Relaxed crystal structures

MgIn2O4 (Imma), relaxed in HSE06:
{"group": "Imma", "cell": {"a": 6.348, "b": 6.237, "c": 8.831}, "sites": [["In", "4e", 0, 0.25, 0.1195], ["Mg", "4b", 0, 0, 0.5], ["In", "4d", 0.25, 0.25, 0.75], ["O", "8h", 0, 0.9854, 0.2613], ["O", "8i", 0.273, 0.25, 0.9926]]}
